Relaxed structures: Fm-3m Al(110) on Pm-3m SrTl(110)

6 cells of Al(110) on 3 of SrTl(110), with [1-11] along [1-11]; the film is strained by +1.4% and +1.4% in the plane and −0.8% along its normal. The learned potential PET-MAD placed the film on the substrate, for up to three pairs of terminations. DFT then relaxed up to 6 Å on each side of the interface, with the rest of the substrate held and the rest of the film rigid, and the same atoms of each slab alone.

The interface (Al54Sr15Tl15), relaxed in r2SCAN+rVV10:
84
Lattice="4.033 5.7036 0 -8.0661 5.7036 0 0 0 38.4" pbc="T T F"
Sr -0.002 0.01 6.686
Sr -4.035 5.713 6.686
Sr -0.002 5.713 6.686
Tl -2.019 2.868 6.897
Tl 2.014 2.868 6.897
Tl -2.019 8.572 6.897
Tl -6.047 5.707 9.508
Tl -2.014 5.707 9.508
Tl 2.019 5.707 9.508
Sr -0.002 2.852 9.68
Sr -4.035 8.555 9.68
Sr -0.002 8.555 9.68
Sr 0 0 12.483
Tl -2.017 2.852 12.483
Tl 2.017 2.852 12.483
Sr -4.033 5.704 12.483
Sr 0 5.704 12.483
Tl -2.017 8.555 12.483
Sr 0.047 2.923 15.328
Tl -6.03 5.648 15.25
Tl 2.001 5.728 15.252
Sr -4.077 8.461 15.335
Sr 0.002 8.542 15.313
Tl -2.017 5.691 15.748
Sr -4.029 11.401 17.878
Tl -1.494 3.189 18.183
Tl -2.543 8.182 18.195
Sr -4.321 5.129 18.449
Sr 0.288 6.233 18.448
Tl -6.047 8.545 18.498
Al -2.697 3.188 20.722
Al -0.025 4.029 20.741
Al 2.626 5.106 20.73
Al -6.642 6.245 20.732
Al -3.992 7.321 20.744
Al -1.32 8.168 20.725
Al -4.641 4.795 21.979
Al -2.008 5.676 21.956
Al 0.626 6.557 21.976
Al -0.694 1.804 22.068
Al -6.041 8.528 22.132
Al -3.322 9.547 22.07
Al -2.683 3.285 23.436
Al -1.332 8.066 23.437
Al -0.015 4.225 23.464
Al 2.678 5.194 23.452
Al -6.694 6.156 23.452
Al -3.999 7.125 23.465
Al -0.666 1.874 24.826
Al -4.685 4.725 24.815
Al -2.007 5.675 24.81
Al 0.669 6.625 24.814
Al -6.04 8.527 24.847
Al -3.349 9.476 24.827
Al -2.68 3.298 26.231
Al 0.009 4.248 26.231
Al 2.698 5.199 26.231
Al -6.713 6.15 26.231
Al -4.024 7.1 26.231
Al -1.335 8.051 26.231
Al -0.664 1.869 27.655
Al -4.697 4.721 27.655
Al -2.008 5.672 27.655
Al 0.68 6.622 27.655
Al -6.041 8.524 27.655
Al -3.353 9.474 27.655
Al -2.681 3.295 29.006
Al 0.008 4.245 29.006
Al 2.697 5.196 29.006
Al -6.714 6.147 29.006
Al -4.025 7.097 29.006
Al -1.336 8.048 29.006
Al -0.672 1.866 30.473
Al -4.705 4.718 30.473
Al -2.016 5.669 30.473
Al 0.673 6.619 30.473
Al -6.049 8.521 30.473
Al -3.36 9.471 30.473
Al -2.687 3.291 31.756
Al 0.002 4.241 31.756
Al 2.691 5.192 31.756
Al -6.72 6.142 31.756
Al -4.031 7.093 31.756
Al -1.342 8.044 31.756

The strained slab of Fm-3m Al(110) alone (Al54), relaxed in r2SCAN+rVV10:
54
Lattice="4.033 5.7036 0 -8.0661 5.7036 0 0 0 25.6" pbc="T T F"
Al -2.672 3.3 7.218
Al 0.016 4.251 7.218
Al 2.705 5.201 7.218
Al -6.705 6.152 7.218
Al -4.017 7.103 7.218
Al -1.328 8.053 7.218
Al -0.656 1.875 8.555
Al -4.689 4.726 8.555
Al -2 5.677 8.555
Al 0.689 6.627 8.555
Al -6.033 8.529 8.555
Al -3.345 9.479 8.555
Al -2.672 3.301 9.974
Al 0.016 4.252 9.974
Al 2.705 5.202 9.974
Al -6.705 6.153 9.974
Al -4.017 7.103 9.974
Al -1.328 8.054 9.974
Al -0.656 1.876 11.357
Al -4.689 4.727 11.357
Al -2 5.678 11.357
Al 0.689 6.629 11.357
Al -6.033 8.53 11.357
Al -3.344 9.48 11.357
Al -2.672 3.302 12.794
Al 0.017 4.253 12.794
Al 2.706 5.203 12.794
Al -6.705 6.154 12.794
Al -4.016 7.104 12.794
Al -1.327 8.055 12.794
Al -0.656 1.874 14.217
Al -4.689 4.725 14.217
Al -2.001 5.676 14.217
Al 0.688 6.627 14.217
Al -6.034 8.528 14.217
Al -3.345 9.478 14.217
Al -2.673 3.299 15.568
Al 0.016 4.25 15.568
Al 2.704 5.2 15.568
Al -6.706 6.151 15.568
Al -4.018 7.101 15.568
Al -1.329 8.052 15.568
Al -0.664 1.871 17.036
Al -4.697 4.722 17.036
Al -2.008 5.673 17.036
Al 0.68 6.623 17.036
Al -6.041 8.525 17.036
Al -3.353 9.475 17.036
Al -2.679 3.295 18.318
Al 0.01 4.245 18.318
Al 2.699 5.196 18.318
Al -6.712 6.146 18.318
Al -4.023 7.097 18.318
Al -1.335 8.048 18.318
